Relaxed structures from a DFT study of one Au atom on free-standing pristine monolayer 1H-WSe2

They can include metastable forms and reference structures, such as a clean host or a free molecule. Learned potentials proposed many of the starting structures, and made any amorphous part.

A slab (AuSe54W27, net moment 1 μB), relaxed in r2SCAN+rVV10:
82
Lattice="14.8463 8.5715 0 -14.8463 8.5715 0 0 0 17" pbc="T T F"
Se -1.649 0.952 5.783
Se 1.648 0.953 5.783
Se -6.599 3.81 5.777
Se -3.3 3.812 5.775
Se 0 3.807 5.783
Se 3.298 3.813 5.777
Se 6.598 3.81 5.777
Se -11.551 6.669 5.783
Se -8.251 6.667 5.778
Se -4.95 6.668 5.775
Se -1.649 6.665 5.779
Se 1.649 6.665 5.779
Se 4.949 6.668 5.777
Se 8.249 6.667 5.779
Se 11.549 6.669 5.782
Se -9.896 9.524 5.775
Se -6.599 9.524 5.776
Se -3.301 9.522 5.775
Se -0.001 9.524 5.776
Se 3.3 9.524 5.776
Se 6.597 9.524 5.777
Se 9.895 9.522 5.775
Se -4.949 12.383 5.778
Se -1.653 12.38 5.774
Se 1.652 12.38 5.774
Se 4.947 12.383 5.779
Se -0.001 15.24 5.782
W -3.308 1.91 7.437
W 3.306 1.909 7.439
W -8.249 4.762 7.443
W -4.949 4.764 7.442
W -1.649 4.76 7.447
W 1.648 4.761 7.447
W 4.949 4.764 7.444
W 8.247 4.762 7.444
W -9.899 7.62 7.446
W -6.599 7.62 7.442
W -3.301 7.619 7.442
W 0 7.62 7.443
W 3.299 7.62 7.443
W 6.598 7.62 7.444
W 9.899 7.62 7.446
W -8.248 10.477 7.442
W -4.949 10.475 7.442
W -1.652 10.475 7.441
W 1.65 10.476 7.441
W 4.948 10.476 7.443
W 8.246 10.476 7.443
W -3.299 13.335 7.445
W -0.001 13.324 7.436
W 3.297 13.335 7.446
W 0 1.904 7.453
W -13.199 7.621 7.453
W 13.197 7.619 7.452
Se -1.649 0.952 9.117
Se 1.648 0.952 9.119
Se -6.599 3.81 9.108
Se -3.303 3.81 9.109
Se -0.001 3.811 9.118
Se 3.301 3.811 9.11
Se 6.598 3.81 9.11
Se -11.547 6.667 9.117
Se -8.248 6.667 9.11
Se -4.95 6.668 9.108
Se -1.651 6.668 9.109
Se 1.65 6.669 9.11
Se 4.949 6.668 9.11
Se 8.247 6.667 9.11
Se 11.546 6.666 9.117
Se -9.896 9.526 9.11
Se -6.599 9.524 9.108
Se -3.3 9.523 9.108
Se -0.001 9.525 9.108
Se 3.298 9.525 9.109
Se 6.597 9.525 9.11
Se 9.895 9.525 9.11
Se -4.949 12.38 9.109
Se -1.65 12.378 9.108
Se 1.648 12.379 9.109
Se 4.948 12.381 9.109
Se -0.001 15.239 9.116
Au 14.803 8.551 11.226

A slab (AuSe54W27, net moment 1 μB), relaxed in r2SCAN+rVV10:
82
Lattice="14.8463 8.5715 0 -14.8463 8.5715 0 0 0 17" pbc="T T F"
Se -1.654 0.955 5.722
Se 1.648 0.953 5.713
Se -6.605 3.813 5.715
Se -3.307 3.816 5.711
Se -0.003 3.812 5.715
Se 3.295 3.814 5.714
Se 6.595 3.813 5.714
Se -11.554 6.671 5.719
Se -8.254 6.67 5.715
Se -4.955 6.671 5.714
Se -1.654 6.667 5.717
Se 1.646 6.668 5.716
Se 4.945 6.67 5.714
Se 8.246 6.671 5.717
Se 11.543 6.668 5.715
Se -9.899 9.526 5.713
Se -6.602 9.527 5.715
Se -3.304 9.525 5.715
Se -0.005 9.525 5.714
Se 3.295 9.525 5.715
Se 6.592 9.527 5.714
Se 9.888 9.527 5.712
Se -4.952 12.384 5.716
Se -1.655 12.382 5.714
Se 1.647 12.381 5.713
Se 4.943 12.385 5.715
Se -0.001 15.239 5.713
W -3.319 1.916 7.374
W 0.006 1.909 7.382
W 3.299 1.907 7.376
W -8.254 4.766 7.381
W -4.955 4.768 7.381
W -1.654 4.76 7.383
W 1.645 4.764 7.382
W 4.946 4.766 7.38
W 8.245 4.764 7.381
W -13.204 7.623 7.387
W -9.902 7.623 7.382
W -6.604 7.622 7.381
W -3.305 7.621 7.381
W -0.004 7.621 7.381
W 3.295 7.621 7.381
W 6.594 7.623 7.381
W 9.897 7.624 7.383
W -8.251 10.48 7.38
W -4.952 10.479 7.381
W -1.654 10.477 7.38
W 1.645 10.477 7.38
W 4.943 10.479 7.381
W 8.24 10.479 7.381
W -3.303 13.337 7.382
W -0.002 13.332 7.376
W 3.293 13.336 7.382
W -1.65 16.183 7.382
Se -1.643 0.949 9.028
Se -6.605 3.813 9.046
Se -3.308 3.816 9.048
Se 3.297 3.811 9.045
Se 6.595 3.813 9.047
Se -8.253 6.67 9.048
Se -4.955 6.671 9.048
Se -1.654 6.668 9.046
Se 1.646 6.669 9.048
Se 4.945 6.669 9.047
Se 8.245 6.67 9.046
Se -9.901 9.528 9.047
Se -6.603 9.527 9.047
Se -3.303 9.526 9.047
Se -0.005 9.525 9.047
Se 3.294 9.526 9.047
Se 6.592 9.527 9.048
Se 9.888 9.528 9.048
Se -4.953 12.383 9.048
Se -1.652 12.382 9.046
Se 1.645 12.382 9.047
Se 4.943 12.384 9.048
Se 1.65 0.958 9.053
Se -0.003 3.812 9.053
Se -11.551 6.669 9.05
Se 11.544 6.668 9.053
Se -0.004 15.236 9.053
Au -0.649 0.384 11.289

A slab (AuSe54W27, net moment 1 μB), relaxed in r2SCAN+rVV10:
82
Lattice="14.8463 8.5715 0 -14.8463 8.5715 0 0 0 17" pbc="T T F"
Se -3.291 3.791 5.714
Se 0.011 3.794 5.722
Se 3.315 3.794 5.711
Se -8.238 6.652 5.714
Se -4.938 6.652 5.714
Se -1.64 6.651 5.715
Se 1.664 6.654 5.711
Se 4.962 6.652 5.715
Se 8.261 6.652 5.715
Se -13.186 9.507 5.715
Se -9.889 9.509 5.717
Se -6.588 9.509 5.714
Se -3.288 9.507 5.716
Se 0.011 9.505 5.717
Se 3.312 9.51 5.714
Se 6.611 9.509 5.715
Se 9.911 9.509 5.719
Se 13.205 9.507 5.714
Se -8.235 12.365 5.714
Se -4.938 12.364 5.715
Se -1.638 12.363 5.714
Se 1.661 12.364 5.714
Se 4.959 12.366 5.715
Se 8.256 12.364 5.713
Se -3.29 15.22 5.713
Se 0.012 15.221 5.714
Se 3.309 15.222 5.716
W 0.008 1.879 7.382
W -4.942 4.746 7.377
W -1.649 4.748 7.382
W 4.964 4.746 7.38
W 1.676 4.755 7.374
W -9.887 7.603 7.381
W -6.589 7.604 7.38
W -3.288 7.602 7.382
W 0.011 7.599 7.383
W 3.312 7.606 7.38
W 6.611 7.604 7.381
W 9.91 7.603 7.382
W -11.54 10.462 7.383
W -8.237 10.461 7.381
W -4.938 10.46 7.381
W -1.639 10.459 7.381
W 1.662 10.46 7.381
W 4.961 10.461 7.381
W 8.26 10.462 7.382
W 11.561 10.462 7.388
W -6.586 13.318 7.381
W -3.288 13.316 7.38
W 0.011 13.316 7.38
W 3.309 13.317 7.381
W 6.608 13.318 7.38
W -1.641 16.171 7.376
W 1.661 16.175 7.382
Se 0.001 3.788 9.029
Se 3.316 3.795 9.048
Se -4.94 6.65 9.046
Se -8.238 6.651 9.046
Se 1.665 6.654 9.048
Se 4.962 6.652 9.046
Se 8.26 6.651 9.048
Se -9.887 9.509 9.046
Se -6.588 9.508 9.047
Se -3.289 9.508 9.047
Se 0.011 9.506 9.046
Se 3.312 9.51 9.047
Se 6.61 9.509 9.048
Se -8.234 12.365 9.047
Se -4.937 12.365 9.047
Se -1.638 12.364 9.046
Se 1.66 12.364 9.047
Se 4.96 12.366 9.047
Se 8.258 12.367 9.047
Se -3.287 15.22 9.046
Se 0.01 15.221 9.045
Se 3.31 15.222 9.047
Se -3.293 3.796 9.053
Se -1.64 6.65 9.053
Se -13.187 9.507 9.052
Se 9.908 9.508 9.051
Se 13.208 9.502 9.053
Au -0.988 3.209 11.289

A slab (AuSe54W27, net moment 1 μB), relaxed in r2SCAN+rVV10:
82
Lattice="14.8463 8.5715 0 -14.8463 8.5715 0 0 0 17" pbc="T T F"
Se -3.302 3.795 5.716
Se -0.001 3.799 5.716
Se 3.297 3.799 5.715
Se 1.648 6.649 5.721
Se -8.252 6.654 5.719
Se -4.952 6.653 5.716
Se -1.652 6.655 5.715
Se 4.948 6.656 5.714
Se 8.248 6.653 5.716
Se -13.198 9.509 5.724
Se -9.898 9.511 5.717
Se -6.6 9.51 5.717
Se -3.301 9.51 5.716
Se -0.001 9.507 5.717
Se 3.298 9.508 5.717
Se 6.598 9.51 5.716
Se 9.897 9.51 5.718
Se 13.195 9.511 5.717
Se -8.248 12.366 5.716
Se -4.949 12.367 5.716
Se -1.652 12.364 5.716
Se 1.648 12.364 5.717
Se 4.948 12.364 5.716
Se 8.246 12.367 5.716
Se -3.298 15.225 5.719
Se -0.003 15.219 5.713
Se 3.3 15.219 5.713
W -0.008 1.899 7.384
W -4.952 4.748 7.382
W 1.648 4.745 7.389
W -1.653 4.751 7.378
W 4.95 4.752 7.378
W -9.903 7.607 7.384
W -6.6 7.606 7.383
W -3.302 7.605 7.382
W -0.002 7.604 7.384
W 3.299 7.604 7.384
W 6.598 7.605 7.382
W 9.897 7.606 7.383
W -11.542 10.47 7.384
W -8.25 10.462 7.384
W -4.95 10.463 7.383
W -1.651 10.461 7.383
W 1.648 10.46 7.383
W 4.948 10.461 7.383
W 8.247 10.463 7.383
W 11.547 10.462 7.384
W -6.598 13.32 7.382
W -3.3 13.318 7.383
W -0.003 13.316 7.382
W 3.3 13.316 7.382
W 6.596 13.318 7.383
W -1.647 16.178 7.385
W 1.648 16.159 7.376
Se 1.649 0.95 9.031
Se -3.301 3.797 9.047
Se -8.251 6.653 9.048
Se -4.951 6.653 9.048
Se -1.653 6.653 9.049
Se 4.95 6.653 9.048
Se 8.248 6.653 9.048
Se -6.6 9.51 9.049
Se -3.301 9.509 9.048
Se -0.002 9.508 9.05
Se 3.298 9.508 9.049
Se 6.598 9.509 9.048
Se 9.896 9.51 9.049
Se -8.249 12.369 9.047
Se -4.95 12.367 9.049
Se -1.652 12.364 9.049
Se 1.648 12.364 9.048
Se 4.948 12.364 9.049
Se 8.246 12.367 9.049
Se -3.299 15.224 9.048
Se -0.002 15.219 9.05
Se 3.299 15.219 9.05
Se -0.006 3.798 9.055
Se 3.303 3.798 9.055
Se 1.648 6.653 9.052
Se -9.898 9.511 9.054
Se 13.195 9.511 9.055
Au 1.662 2.107 11.287

A slab (AuSe54W27, net moment 1 μB), relaxed in r2SCAN+rVV10:
82
Lattice="14.8463 8.5715 0 -14.8463 8.5715 0 0 0 17" pbc="T T F"
Se -1.65 0.959 5.722
Se 1.647 0.959 5.722
Se -6.602 3.813 5.721
Se -3.302 3.816 5.72
Se -0.001 3.809 5.727
Se 3.298 3.816 5.72
Se 6.599 3.813 5.721
Se -11.549 6.671 5.723
Se -8.25 6.671 5.723
Se -4.951 6.67 5.722
Se -1.651 6.668 5.723
Se 1.648 6.668 5.723
Se 4.948 6.67 5.722
Se 8.247 6.671 5.723
Se 11.546 6.671 5.723
Se -9.897 9.527 5.721
Se -6.599 9.528 5.722
Se -3.301 9.525 5.722
Se -0.002 9.525 5.723
Se 3.298 9.525 5.722
Se 6.596 9.527 5.722
Se 9.894 9.527 5.721
Se -4.948 12.386 5.724
Se -1.653 12.38 5.719
Se 1.65 12.38 5.719
Se 4.945 12.386 5.724
Se -0.002 15.241 5.73
W -3.303 1.912 7.383
W -0.001 1.905 7.396
W 3.3 1.912 7.383
W -8.25 4.766 7.388
W -4.952 4.766 7.387
W -1.652 4.764 7.39
W 1.649 4.764 7.39
W 4.949 4.766 7.387
W 8.247 4.766 7.388
W -13.192 7.63 7.39
W -9.9 7.622 7.39
W -6.6 7.623 7.388
W -3.301 7.621 7.388
W -0.002 7.62 7.389
W 3.298 7.621 7.388
W 6.597 7.623 7.388
W 9.897 7.622 7.39
W 13.189 7.63 7.39
W -8.248 10.48 7.387
W -4.949 10.479 7.388
W -1.653 10.476 7.388
W 1.65 10.476 7.388
W 4.946 10.479 7.388
W 8.245 10.48 7.387
W -3.297 13.339 7.39
W -0.002 13.32 7.382
W 3.294 13.339 7.39
Se -0.002 15.254 9.039
Se -1.656 0.958 9.061
Se 1.653 0.958 9.061
Se -6.601 3.813 9.054
Se -3.303 3.813 9.054
Se -0.001 3.813 9.058
Se 3.3 3.813 9.054
Se 6.598 3.813 9.054
Se -11.548 6.671 9.06
Se -8.249 6.671 9.055
Se -4.951 6.67 9.054
Se -1.651 6.669 9.055
Se 1.649 6.669 9.055
Se 4.948 6.67 9.054
Se 8.246 6.671 9.055
Se 11.545 6.671 9.06
Se -9.899 9.529 9.053
Se -6.6 9.528 9.054
Se -3.302 9.525 9.055
Se -0.001 9.525 9.053
Se 3.299 9.525 9.055
Se 6.597 9.528 9.054
Se 9.896 9.529 9.053
Se -4.949 12.385 9.054
Se -1.652 12.379 9.055
Se 1.649 12.379 9.055
Se 4.946 12.385 9.054
Au -0.003 16.457 11.281
